Relaxed point defects in ReMo3Si8 (C2/m)

Each is one defect in a periodic cell, named by the atoms that it adds and removes. Nearby atoms may have rearranged, and its site needn't be the most stable one. Unless it was free, the lattice is the bulk crystal's, which may come from another functional.

One interstitial H atom (HMo9Re3Si24), relaxed in r2SCAN with the lattice free:
37
Lattice="6.7906 0.0023 3.8999 -0.0095 4.5232 7.8175 -6.8128 -0.0027 11.7352" pbc="T T T"
Si 0.02 0.016 2.641
Re -2.246 0.016 3.931
Mo 2.275 0.018 3.926
Si 0.016 0.018 5.227
Si 2.267 0.011 6.54
Si 4.44 2.18 6.491
Si 0.009 2.273 6.539
Si -2.247 0.009 6.553
Re -4.522 0.013 7.844
Mo 0.015 0.02 7.848
Mo -2.257 2.275 7.84
Mo 2.276 2.282 7.835
Si -2.266 0.031 9.119
Si 2.3 0.011 9.113
Si 0.002 2.304 9.131
Si 4.531 2.271 9.154
Si 0.102 0.114 10.417
Si -2.26 2.277 10.449
Si 2.271 2.289 10.443
Si -4.522 0.015 10.463
Mo 0.003 2.28 11.749
Re -6.79 0.014 11.755
Mo -2.267 0.019 11.755
Mo -4.521 2.273 11.752
Si -4.529 0.015 13.048
Si 2.27 2.28 13.047
Si 4.537 4.516 13.018
Si 0.01 0.029 13.058
Si -2.26 2.273 13.058
Si -2.272 0.018 14.369
Si -4.525 2.272 14.358
Si -0.001 2.287 14.356
Mo -6.793 2.27 15.669
Mo -2.269 2.276 15.668
Si 0.018 2.261 16.939
Si -4.557 2.282 16.954
H -1.145 3.401 18.68
